Relaxed structures: Fm-3m ScB12(110) on F-43m SiC(110)

1 cell of ScB12(110) on 3 of SiC(110), with [1-10] along [1-1-2]; the film is strained by +1.8% and +1.8% in the plane and −0.4% along its normal. The learned potential PET-MAD placed the film on the substrate, for up to three pairs of terminations. DFT then relaxed up to 6 Å on each side of the interface, with the rest of the substrate held and the rest of the film rigid, and the same atoms of each slab alone.

The interface (48 B, 36 C, 4 Sc and 36 Si atoms), relaxed in r2SCAN+rVV10:
124
Lattice="3.0762 4.3503 0 -6.1523 4.3503 0 0 0 40.96" pbc="T T F"
C -0.002 1.129 6.73
C -3.079 5.479 6.73
C -0.002 5.479 6.73
Si -1.542 1.952 6.967
Si -4.618 6.303 6.967
Si -1.542 6.303 6.967
Si -0.001 0.003 8.199
C -4.616 3.291 8.236
C -1.54 3.291 8.236
C 1.536 3.291 8.236
Si -3.077 4.353 8.199
Si -0.001 4.353 8.199
C -0.002 1.084 9.781
Si -1.539 2.173 9.807
Si 1.537 2.173 9.807
C -3.078 5.435 9.781
C -0.002 5.435 9.781
Si -1.539 6.523 9.807
Si -0.001 0.002 11.322
C -4.616 3.267 11.325
C -1.54 3.267 11.325
C 1.536 3.267 11.325
Si -3.077 4.353 11.322
Si -0.001 4.353 11.322
C 0 1.088 12.86
Si -1.538 2.175 12.86
Si 1.538 2.175 12.86
C -3.076 5.438 12.86
C 0 5.438 12.86
Si -1.538 6.525 12.86
Si 0 0 14.398
C -4.614 3.263 14.398
C -1.538 3.263 14.398
C 1.538 3.263 14.398
Si -3.076 4.35 14.398
Si 0 4.35 14.398
C 0 1.088 15.936
Si -1.538 2.175 15.936
Si 1.538 2.175 15.936
C -3.076 5.438 15.936
C 0 5.438 15.936
Si -1.538 6.525 15.936
Si 0 0 17.474
C -4.614 3.263 17.474
C -1.538 3.263 17.474
C 1.538 3.263 17.474
Si -3.076 4.35 17.474
Si 0 4.35 17.474
C -0.002 1.085 19.002
Si -1.54 2.171 19.016
Si 1.531 2.175 19.009
C -3.078 5.441 19.015
C -0.004 5.437 19.017
Si -1.538 6.529 19.022
C 1.532 3.259 20.54
Si -3.077 4.346 20.543
Si 3.066 4.348 20.538
C -4.616 3.264 20.57
C -1.548 3.261 20.564
Si -0.006 4.344 20.553
C -0.019 1.095 22.038
Si -1.538 2.16 22.1
Si 1.522 2.17 22.082
C -0.018 5.436 22.105
C -3.069 5.457 22.086
Si -1.538 6.541 22.137
Si -3.118 4.284 23.495
Si -0.043 0.054 23.597
C 1.543 3.207 23.606
C -4.65 3.328 23.64
Si 0.062 4.256 23.555
C -1.646 3.193 23.685
B 1.429 2.338 24.987
B -1.669 2.352 25.148
B -1.045 4.059 25.139
B -0.017 1.141 25.24
B -1.605 7.223 25.188
B -1.644 5.551 25.804
B -3.201 6.63 25.836
B -0.16 2.67 26.007
B -3.265 2.371 26.11
B -5.63 3.998 26.199
B -3.865 4 26.758
Sc 1.394 4.886 26.997
B -2.861 5.441 27.031
B -1.106 5.492 27.57
B -3.354 7.097 27.602
B -0.246 2.543 27.68
B -3.33 2.667 27.823
B -5.265 4.037 27.87
B 1.31 2.732 28.507
B -0.618 4.078 28.491
B 0.413 1.164 28.626
B -1.793 2.709 28.606
B -1.857 6.797 28.615
B -1.236 1.179 29.365
B 0.838 4.109 29.474
Sc -3.345 4.7 29.559
B 1.346 2.572 30.333
B -0.77 4.074 30.337
B -1.747 6.972 30.331
B 0.244 1.162 30.355
B -1.736 2.568 30.354
B -3.232 2.504 31.147
B -5.468 4.081 31.146
B -0.158 2.695 31.247
B -1.242 5.453 31.204
B -3.348 6.937 31.201
Sc 1.322 4.786 31.82
B -2.866 5.39 31.949
B -3.883 3.954 31.963
B -3.243 2.45 32.899
B -5.511 4.055 32.901
B -0.046 2.849 32.973
B -1.514 5.516 33.06
B -3.198 6.706 33.06
B -1.626 7.143 33.654
B 0.209 1.16 33.79
B -1.725 2.528 33.779
B 1.392 2.37 33.871
B -0.98 4.048 33.871
B 0.715 3.933 34.193
Sc -3.419 4.611 34.281
B 1.665 5.27 34.28

The strained slab of Fm-3m ScB12(110) alone (48 B and 4 Sc atoms), relaxed in r2SCAN+rVV10:
52
Lattice="3.0762 4.3503 0 -6.1523 4.3503 0 0 0 22.4" pbc="T T F"
B -0.064 1.352 6.598
B -1.481 2.354 6.597
B 1.298 2.315 6.674
B -1.027 3.959 6.674
B -1.596 7.214 6.796
B -1.358 5.5 7.162
B -3.291 6.867 7.162
B -3.115 2.425 7.266
B -5.605 4.186 7.268
B -0.047 2.88 7.505
B -3.887 3.974 7.9
B -2.899 5.37 7.999
Sc 1.251 4.717 8.135
B -3.289 2.5 9.037
B -5.475 4.047 9.039
B -1.536 5.515 9.117
B -3.217 6.705 9.116
B -0.054 2.869 9.198
B 0.188 1.135 9.873
B -1.769 2.517 9.872
B -1.699 7.066 9.947
B 1.428 2.424 9.972
B -0.968 4.116 9.975
B 0.713 3.952 10.632
B -1.337 1.054 10.714
Sc -3.404 4.656 10.905
B 0.195 1.119 11.716
B -1.786 2.525 11.715
B 1.297 2.528 11.694
B -0.819 4.031 11.698
B -1.796 6.929 11.692
B -3.282 2.46 12.508
B -5.517 4.037 12.507
B -0.207 2.651 12.608
B -1.291 5.41 12.565
B -3.398 6.893 12.562
Sc 1.273 4.743 13.181
B -3.932 3.91 13.324
B -2.916 5.346 13.31
B -3.292 2.406 14.259
B -0.095 2.806 14.334
B -5.56 4.011 14.262
B -1.563 5.473 14.421
B -3.247 6.663 14.421
B -1.675 7.1 15.014
B -1.774 2.485 15.14
B 0.16 1.116 15.151
B 1.343 2.326 15.232
B -1.03 4.005 15.232
B 0.665 3.889 15.553
Sc -3.468 4.568 15.642
B 1.616 5.227 15.641

The interface (48 B, 36 C, 4 Sc and 36 Si atoms), relaxed in r2SCAN+rVV10:
124
Lattice="3.0762 4.3503 0 -6.1523 4.3503 0 0 0 40.96" pbc="T T F"
C -0.002 1.129 6.805
C -3.079 5.479 6.805
C -0.002 5.479 6.805
Si -1.542 1.952 7.042
Si -4.618 6.303 7.042
Si -1.542 6.303 7.042
Si -0.001 0.003 8.274
C -4.616 3.291 8.311
C -1.54 3.291 8.311
C 1.536 3.291 8.311
Si -3.077 4.353 8.274
Si -0.001 4.353 8.274
C -0.002 1.084 9.856
Si -1.539 2.173 9.882
Si 1.537 2.173 9.882
C -3.078 5.435 9.856
C -0.002 5.435 9.856
Si -1.539 6.523 9.882
Si -0.001 0.002 11.396
C -4.616 3.267 11.4
C -1.54 3.267 11.4
C 1.536 3.267 11.4
Si -3.077 4.353 11.396
Si -0.001 4.353 11.396
C 0 1.088 12.935
Si -1.538 2.175 12.935
Si 1.538 2.175 12.935
C -3.076 5.438 12.935
C 0 5.438 12.935
Si -1.538 6.525 12.935
Si 0 0 14.473
C -4.614 3.263 14.473
C -1.538 3.263 14.473
C 1.538 3.263 14.473
Si -3.076 4.35 14.473
Si 0 4.35 14.473
C 0 1.088 16.011
Si -1.538 2.175 16.011
Si 1.538 2.175 16.011
C -3.076 5.438 16.011
C 0 5.438 16.011
Si -1.538 6.525 16.011
Si 0 0 17.549
C -4.614 3.263 17.549
C -1.538 3.263 17.549
C 1.538 3.263 17.549
Si -3.076 4.35 17.549
Si 0 4.35 17.549
C -0.002 1.089 19.092
Si -1.537 2.176 19.112
C -3.072 5.428 19.09
C -0.003 5.439 19.095
Si -4.614 6.519 19.066
Si -1.54 6.525 19.085
C 1.537 3.257 20.565
Si -3.077 4.335 20.628
Si 0.012 4.348 20.631
Si 3.063 4.349 20.628
C -1.549 7.616 20.624
C -1.529 3.257 20.695
Si 1.518 2.189 22.1
C -3.084 5.461 22.135
Si -1.534 6.512 22.142
C 0.016 1.079 22.198
C -0.003 5.467 22.151
Si -1.532 2.165 22.278
C 1.496 3.341 23.46
Si -3.177 4.406 23.653
Si 0.011 4.406 23.686
C -1.482 7.501 23.697
Si -3.066 8.602 23.703
C -1.551 3.339 23.864
B -0.763 6.679 25.052
B -2.537 3.409 25.324
Sc 1.566 2.623 25.408
B -0.853 3.301 25.567
B -3.245 5.013 25.641
B -0.099 0.388 25.67
B -0.02 4.883 25.686
B -2.212 6.31 25.874
B -0.419 1.862 26.518
B -1.709 4.58 26.471
B -4.776 4.929 26.583
B 1.436 4.858 26.607
B -2.653 7.747 26.666
Sc -3.159 2.508 27.605
B 0.947 1.94 27.662
B 1.927 3.376 27.687
B -1.7 4.684 28.193
B -0.678 1.881 28.348
B -4.714 4.739 28.371
B 1.326 4.836 28.39
B -2.616 7.608 28.4
B -1.172 3.291 29.127
B -3.208 4.718 29.109
B -0.191 0.337 29.221
B -0.172 4.793 29.156
B -2.147 6.169 29.157
Sc 1.414 2.598 30.038
B -2.704 3.302 30.042
B -0.62 6.239 30.043
B -0.19 0.326 30.906
B -1.091 3.308 30.893
B -3.233 4.83 30.89
B -0.12 4.82 30.966
B -2.124 6.243 30.971
B -0.597 1.878 31.664
B -4.745 4.813 31.663
B 1.366 4.858 31.844
B -2.582 7.656 31.85
B -1.695 4.724 31.862
Sc -3.204 2.582 32.38
B 1.916 3.306 32.556
B 0.901 1.869 32.732
B -0.784 2.026 33.417
B -4.545 4.68 33.413
B -1.327 5.255 33.572
B 1.676 4.602 33.722
B -2.941 7.866 33.725
B -1.452 3.572 33.865
B -2.867 4.565 33.864
B 0.062 4.534 34.041
B -2.481 6.316 34.043
B 0.203 0.883 34.121

The strained slab of Fm-3m ScB12(110) alone (48 B and 4 Sc atoms), relaxed in r2SCAN+rVV10:
52
Lattice="3.0762 4.3503 0 -6.1523 4.3503 0 0 0 22.4" pbc="T T F"
Sc 1.283 2.347 6.663
B -2.897 2.958 6.817
B -0.749 6.003 6.886
B 0.005 0.543 7.239
B -0.084 4.444 7.152
B -2.439 6.109 7.151
B -1.292 3.301 7.321
B -3.114 4.588 7.322
B 1.537 4.436 7.933
B -2.986 7.634 7.934
B -0.81 1.78 8.141
B -4.708 4.538 8.139
B -1.502 4.938 8.101
B 0.834 1.714 8.968
B 1.836 3.13 9.063
Sc -3.217 2.51 9.227
B 1.352 4.686 9.809
B -1.611 4.782 9.797
B -2.691 7.542 9.813
B -0.714 1.799 9.895
B -4.723 4.632 9.893
B -0.164 0.303 10.731
B -1.177 3.267 10.658
B -3.186 4.685 10.656
B -0.095 4.694 10.701
B -2.2 6.18 10.706
Sc 1.41 2.531 11.568
B -2.708 3.235 11.572
B -0.624 6.172 11.574
B -0.194 0.26 12.436
B -1.095 3.241 12.423
B -3.237 4.763 12.421
B -0.124 4.753 12.497
B -2.128 6.176 12.502
B -0.601 1.812 13.195
B -4.749 4.747 13.193
B -1.699 4.657 13.392
B 1.362 4.791 13.375
B -2.586 7.59 13.38
Sc -3.208 2.516 13.91
B 1.912 3.239 14.086
B 0.897 1.803 14.262
B -0.788 1.96 14.947
B -4.549 4.614 14.944
B -1.331 5.189 15.103
B 1.672 4.536 15.252
B -2.945 7.8 15.255
B -1.456 3.506 15.395
B -2.87 4.498 15.395
B 0.058 4.467 15.571
B -2.485 6.249 15.574
B 0.199 0.817 15.651
